Relaxed structures: Fm-3m Ag(111) on P21/c La2Si2O7(001)

13 cells of Ag(111) on 2 of La2Si2O7(001), with [13-4] along [110]; the film is strained by +4.2% and −3.0% in the plane and −0.2% along its normal. The learned potential PET-MAD placed the film on the substrate, for up to three pairs of terminations. DFT then relaxed up to 6 Å on each side of the interface, with the rest of the substrate held and the rest of the film rigid, and the same atoms of each slab alone.

The interface (Ag65La24O84Si24), relaxed in r2SCAN+rVV10:
197
Lattice="5.4243 8.7458 0 -5.4243 8.7458 0 0 0 44.8" pbc="T T F"
O -1.926 3.251 6.846
O -1.926 11.997 6.846
La -3.741 10.898 7.383
La 1.684 10.898 7.383
O 0.544 3.92 7.469
O 0.544 12.666 7.469
Si -1.016 4.219 7.788
O -1.374 5.777 7.823
Si -1.016 12.964 7.788
O -1.374 14.523 7.823
O -4.178 6.981 8.994
O 1.246 6.981 8.994
O 0.098 1.232 9.057
La -1.108 7.543 9.08
La 4.316 7.543 9.08
O 0.098 9.978 9.057
O -1.272 3.617 9.333
O -2.484 9.982 9.291
O 2.94 9.982 9.291
O -1.272 12.363 9.333
Si -1.139 2.062 9.758
Si -1.139 10.808 9.758
Si -3.954 6.635 10.537
Si 1.471 6.635 10.537
O 1.414 5.079 11.008
O -2.571 7.35 11.04
O 2.853 7.35 11.04
O 1.414 13.825 11.008
O -0.895 1.913 11.343
O 0.222 7.448 11.262
La -3.961 9.674 11.306
La 1.464 9.674 11.306
O -0.895 10.659 11.343
O 0.222 16.194 11.262
O -3.46 11.619 12.435
O 1.965 11.619 12.435
Si 1.575 4.435 12.498
Si 1.575 13.18 12.498
La -1.223 7.076 13.185
La 4.201 7.076 13.185
O -2.616 5.109 13.313
O 2.808 5.109 13.313
O 0.219 4.668 13.379
O 0.219 13.414 13.379
O 0.138 0.736 13.542
O -2.697 9.041 13.476
O 2.728 9.041 13.476
O 0.138 9.482 13.542
La -1.255 2.703 13.669
La -1.255 11.449 13.669
O -4.443 7.246 14.42
O 0.981 7.246 14.42
Si -4.053 8.808 14.356
Si 1.371 8.808 14.356
La 1.495 5.317 15.54
O -1.645 6.428 15.484
O 3.78 6.428 15.484
La 1.495 14.063 15.54
O -2.654 11.843 15.675
O 2.77 11.843 15.675
O -3.883 9.431 15.85
O 1.542 9.431 15.85
O 0.181 3.019 15.932
O 0.181 11.764 15.932
Si -3.879 10.971 16.356
Si 1.545 10.971 16.356
Si -1.358 6.52 17.067
Si -1.358 15.266 17.067
O 0.006 5.727 17.491
O 0.006 14.473 17.491
O -1.354 8.061 17.573
O 4.07 8.061 17.573
O -2.583 5.648 17.748
O 2.841 5.648 17.748
La -1.307 3.428 17.883
O -3.592 11.064 17.939
O 1.832 11.064 17.939
La -1.307 12.174 17.883
O -0.794 1.5 19.003
O -0.794 10.246 19.003
Si -1.184 8.684 19.067
Si 4.24 8.684 19.067
La 1.442 6.043 19.754
La 1.442 14.788 19.754
O 0.049 8.01 19.881
O -2.54 8.451 19.947
O 2.884 8.451 19.947
O 0.049 16.756 19.881
O -0.031 4.078 20.044
O -0.031 12.824 20.044
O -2.621 12.383 20.11
O 2.803 12.383 20.11
La -4.014 10.415 20.238
La 1.41 10.415 20.238
Si -1.387 4.293 20.945
Si -1.387 13.041 20.94
O -1.764 5.858 21.032
O -1.769 14.607 21.005
O 1.046 6.749 22.042
La -1.248 7.846 22.076
La 4.162 7.817 22.08
O 1.02 15.443 22.057
O -0.027 1.286 22.196
O -0.03 10.06 22.185
O -1.237 3.649 22.443
O 2.752 10.127 22.436
O -1.249 12.422 22.445
O -2.651 10.127 22.493
Si -1.28 2.092 22.917
Si -1.257 10.868 22.939
Si 1.306 6.663 23.624
Si 1.312 15.353 23.635
O -2.73 7.392 24.041
O 2.699 7.402 24.052
O 1.191 5.134 24.151
O 1.277 13.82 24.173
O 0.148 7.636 24.289
O 0.128 16.282 24.316
La -4.153 9.879 24.441
O -1.065 1.762 24.473
La 1.327 9.989 24.477
O -0.949 10.606 24.491
O 1.538 2.941 25.658
Si 1.192 4.504 25.691
O 1.587 11.755 25.843
Si 1.241 13.319 25.759
La -1.347 6.781 25.964
La 3.991 6.788 25.998
O -0.262 4.846 26.33
O -0.213 13.712 26.363
O 2.298 5.394 26.48
O -3.099 5.532 26.502
Ag 0.993 9.336 28.535
Ag 3.996 10.043 28.533
Ag -3.94 10.719 28.51
Ag -0.613 4.011 28.559
Ag -4.83 8.068 28.636
Ag -1.917 8.69 28.646
Ag -1.042 11.344 28.6
Ag 1.896 11.961 28.571
Ag 2.336 4.695 28.69
Ag -0.215 14.048 28.724
Ag -2.806 5.984 28.767
Ag 0.207 6.732 28.8
Ag 3.078 7.472 28.86
Ag -0.136 2.37 30.871
Ag -2.231 4.33 30.923
Ag 2.358 10.399 30.904
Ag -2.655 11.771 30.908
Ag 0.297 12.419 30.928
Ag 0.675 5.027 30.961
Ag -1.467 7.053 30.998
Ag 4.465 8.45 31.02
Ag -3.504 9.107 30.965
Ag -0.573 9.754 30.953
Ag -1.827 14.46 30.991
Ag 1.057 15.143 30.999
Ag 1.47 7.753 31.062
Ag 0.283 0.733 33.282
Ag 1.118 3.424 33.282
Ag -0.968 5.442 33.282
Ag 1.952 6.115 33.282
Ag -3.055 7.46 33.282
Ag -0.134 8.133 33.282
Ag 2.787 8.806 33.282
Ag -2.22 10.151 33.282
Ag 0.701 10.824 33.282
Ag 3.621 11.497 33.282
Ag -1.386 12.842 33.282
Ag 1.535 13.515 33.282
Ag -0.551 15.533 33.282
Ag -0.501 3.799 35.608
Ag 2.42 4.472 35.608
Ag -2.587 5.817 35.608
Ag 0.334 6.49 35.608
Ag 3.255 7.163 35.608
Ag -4.673 7.836 35.608
Ag -1.753 8.508 35.608
Ag 1.168 9.181 35.608
Ag 4.089 9.854 35.608
Ag -3.839 10.527 35.608
Ag -0.918 11.2 35.608
Ag 2.003 11.872 35.608
Ag -0.084 13.89 35.608
Ag -0.035 2.171 37.954
Ag -2.121 4.189 37.954
Ag 0.8 4.862 37.954
Ag -1.286 6.88 37.954
Ag 1.634 7.553 37.954
Ag 4.555 8.225 37.954
Ag -3.373 8.898 37.954
Ag -0.452 9.571 37.954
Ag 2.469 10.244 37.954
Ag -2.538 11.589 37.954
Ag 0.383 12.262 37.954
Ag -1.704 14.28 37.954
Ag 1.217 14.953 37.954

The strained slab of Fm-3m Ag(111) alone (Ag65), relaxed in r2SCAN+rVV10:
65
Lattice="5.4243 8.7458 0 -5.4243 8.7458 0 0 0 22.4" pbc="T T F"
Ag -0.655 3.997 6.579
Ag 2.266 4.669 6.579
Ag -2.741 6.015 6.579
Ag 0.179 6.688 6.579
Ag 3.1 7.36 6.579
Ag -4.827 8.034 6.579
Ag -1.907 8.706 6.579
Ag 1.015 9.379 6.579
Ag 3.935 10.051 6.579
Ag -3.994 10.725 6.579
Ag -1.072 11.397 6.579
Ag 1.849 12.07 6.579
Ag -0.238 14.088 6.579
Ag -0.177 2.362 8.889
Ag -2.263 4.38 8.889
Ag 0.658 5.053 8.889
Ag -1.428 7.071 8.889
Ag 1.493 7.744 8.889
Ag 4.413 8.417 8.889
Ag -3.515 9.089 8.889
Ag -0.594 9.762 8.889
Ag 2.327 10.435 8.889
Ag -2.68 11.78 8.889
Ag 0.24 12.453 8.889
Ag -1.846 14.471 8.889
Ag 1.075 15.144 8.889
Ag 0.281 0.735 11.203
Ag 1.116 3.426 11.203
Ag -0.971 5.444 11.203
Ag 1.95 6.117 11.203
Ag -3.057 7.463 11.203
Ag -0.136 8.135 11.203
Ag 2.785 8.808 11.203
Ag -2.222 10.154 11.203
Ag 0.698 10.826 11.203
Ag 3.619 11.499 11.203
Ag -1.388 12.845 11.203
Ag 1.533 13.517 11.203
Ag -0.553 15.536 11.203
Ag -0.503 3.802 13.529
Ag 2.418 4.475 13.529
Ag -2.589 5.82 13.529
Ag 0.332 6.493 13.529
Ag 3.252 7.166 13.529
Ag -4.675 7.838 13.529
Ag -1.755 8.511 13.529
Ag 1.166 9.184 13.529
Ag 4.087 9.857 13.529
Ag -3.841 10.529 13.529
Ag -0.92 11.202 13.529
Ag 2.001 11.875 13.529
Ag -0.086 13.893 13.529
Ag -0.037 2.173 15.875
Ag -2.123 4.191 15.875
Ag 0.798 4.864 15.875
Ag -1.289 6.883 15.875
Ag 1.632 7.555 15.875
Ag 4.553 8.228 15.875
Ag -3.375 8.901 15.875
Ag -0.454 9.573 15.875
Ag 2.467 10.246 15.875
Ag -2.54 11.592 15.875
Ag 0.38 12.264 15.875
Ag -1.706 14.283 15.875
Ag 1.215 14.955 15.875

The interface (Ag65La24O84Si24), relaxed in r2SCAN+rVV10:
197
Lattice="5.4243 8.7458 0 -5.4243 8.7458 0 0 0 44.8" pbc="T T F"
O -0.005 4.089 6.501
O -0.005 12.835 6.501
O -2.684 12.591 6.67
O 2.74 12.591 6.67
La 1.495 5.597 6.751
La 1.495 14.343 6.751
Si -1.318 4.247 7.399
Si -1.318 12.992 7.399
O -1.51 5.895 7.636
O -1.51 14.64 7.636
O -1.134 3.49 8.832
O 1.218 6.728 8.798
O -1.134 12.236 8.832
O 1.218 15.474 8.798
La -1.241 7.782 9.033
La 4.183 7.782 9.033
O 0.071 1.001 9.087
O 0.071 9.747 9.087
O -2.416 9.898 9.421
O 3.008 9.898 9.421
Si -1.078 2.062 9.605
Si -1.078 10.808 9.605
Si -4.023 6.577 10.404
Si 1.401 6.577 10.404
O 1.389 5.036 10.877
O -2.671 7.328 10.895
O 2.753 7.328 10.895
O 1.389 13.782 10.877
O 0.139 7.409 11.039
O 0.139 16.154 11.039
La -4.012 9.739 11.147
La 1.412 9.739 11.147
O -0.738 2.287 11.181
O -0.738 11.032 11.181
O -3.46 11.619 12.318
O 1.965 11.619 12.318
Si 1.575 4.435 12.382
Si 1.575 13.18 12.382
La -1.223 7.076 13.069
La 4.201 7.076 13.069
O -2.616 5.109 13.196
O 2.808 5.109 13.196
O 0.219 4.668 13.262
O 0.219 13.414 13.262
O 0.138 0.736 13.425
O -2.697 9.041 13.359
O 2.728 9.041 13.359
O 0.138 9.482 13.425
La -1.255 2.703 13.553
La -1.255 11.449 13.553
Si -4.053 8.808 14.24
Si 1.371 8.808 14.24
O -4.443 7.246 14.303
O 0.981 7.246 14.303
La 1.495 5.317 15.423
O -1.645 6.428 15.368
O 3.78 6.428 15.368
La 1.495 14.063 15.423
O -2.654 11.843 15.559
O 2.77 11.843 15.559
O -3.883 9.431 15.733
O 1.542 9.431 15.733
O 0.181 3.019 15.815
O 0.181 11.764 15.815
Si -3.879 10.971 16.239
Si 1.545 10.971 16.239
Si -1.358 6.52 16.951
Si -1.358 15.266 16.951
O 0.006 5.727 17.375
O 0.006 14.473 17.375
O -1.354 8.061 17.457
O 4.07 8.061 17.457
O -2.583 5.648 17.631
O 2.841 5.648 17.631
La -1.307 3.428 17.766
O -3.592 11.064 17.822
O 1.832 11.064 17.822
La -1.307 12.174 17.766
O -0.794 1.5 18.887
O -0.794 10.246 18.887
Si -1.184 8.684 18.95
Si 4.24 8.684 18.95
La 1.442 6.043 19.637
La 1.442 14.788 19.637
O 0.049 8.01 19.765
O -2.54 8.451 19.831
O 2.884 8.451 19.831
O 0.049 16.756 19.765
O -0.031 4.078 19.928
O -0.031 12.824 19.928
O -2.621 12.383 19.994
O 2.803 12.383 19.994
La -4.014 10.415 20.121
La 1.41 10.415 20.121
Si -1.389 4.326 20.799
O -1.797 5.877 20.847
O 3.628 5.881 20.838
Si -1.389 13.075 20.797
O 0.907 6.466 22.014
La -1.236 7.784 22.003
La 4.186 7.768 22.022
O 0.918 15.222 22.005
O 0.022 1.336 22.154
O 0.021 10.103 22.161
O -1.225 3.715 22.317
O -2.616 10.185 22.274
O 2.808 10.161 22.275
O -1.226 12.482 22.323
Si -1.256 2.159 22.751
Si -1.257 10.925 22.76
Si -4.152 6.742 23.563
Si 1.234 6.737 23.578
O -2.826 7.668 23.747
O 2.584 7.624 23.772
O 0.093 7.804 24.079
O 0.113 16.519 24.093
La -4.007 9.738 24.194
La 1.408 9.731 24.198
O -1.133 1.961 24.362
O 1.227 5.352 24.422
O -1.142 10.737 24.373
O 1.39 14.087 24.371
O 1.584 3.011 25.569
O 1.571 11.741 25.563
Si 1.471 13.379 25.828
Si 1.432 4.64 25.865
La -1.319 3.168 26.314
La -1.322 11.989 26.309
O -2.612 5.001 26.644
O 2.789 5.083 26.608
O 0.129 13.668 26.669
O 0.138 4.834 26.815
Ag 2.578 5.944 28.847
Ag -0.394 6.654 28.879
Ag -3.321 7.367 28.935
Ag 4.613 8.007 28.91
Ag 1.677 8.639 28.882
Ag -1.244 9.334 28.899
Ag -4.212 10.004 28.906
Ag 0.433 3.939 29.045
Ag -2.549 4.66 29.006
Ag 0.834 11.287 29.023
Ag 0.014 14.042 28.954
Ag 3.714 10.623 29.105
Ag -2.146 11.934 29.229
Ag 0.927 5.606 31.24
Ag -2.006 6.275 31.248
Ag 2.985 7.592 31.213
Ag 0.062 8.257 31.237
Ag 0.496 15.665 31.24
Ag -0.353 0.841 31.318
Ag -1.222 3.584 31.294
Ag -2.86 8.964 31.268
Ag 2.119 10.26 31.343
Ag 1.301 12.984 31.286
Ag -1.598 13.683 31.285
Ag 1.64 2.883 31.362
Ag -0.751 10.935 31.355
Ag 0.083 2.491 33.604
Ag 2.169 4.509 33.604
Ag -0.752 5.182 33.604
Ag 1.334 7.2 33.604
Ag -1.586 7.873 33.604
Ag -4.507 8.546 33.604
Ag 3.421 9.218 33.604
Ag 0.5 9.891 33.604
Ag -2.421 10.564 33.604
Ag 2.586 11.909 33.604
Ag -0.335 12.582 33.604
Ag 1.752 14.6 33.604
Ag -1.169 15.273 33.604
Ag 0.55 4.133 35.93
Ag -2.37 4.806 35.93
Ag 2.637 6.152 35.93
Ag -0.284 6.824 35.93
Ag -3.205 7.497 35.93
Ag 4.723 8.17 35.93
Ag 1.802 8.843 35.93
Ag -1.119 9.515 35.93
Ag -4.039 10.188 35.93
Ag 3.888 10.861 35.93
Ag 0.968 11.534 35.93
Ag -1.953 12.206 35.93
Ag 0.133 14.225 35.93
Ag -0.235 1.053 38.276
Ag 1.851 3.071 38.276
Ag -1.07 3.744 38.276
Ag 1.016 5.762 38.276
Ag -1.904 6.435 38.276
Ag 3.103 7.78 38.276
Ag 0.182 8.453 38.276
Ag -2.739 9.126 38.276
Ag 2.268 10.471 38.276
Ag -0.653 11.144 38.276
Ag 1.434 13.162 38.276
Ag -1.487 13.835 38.276
Ag 0.599 15.853 38.276
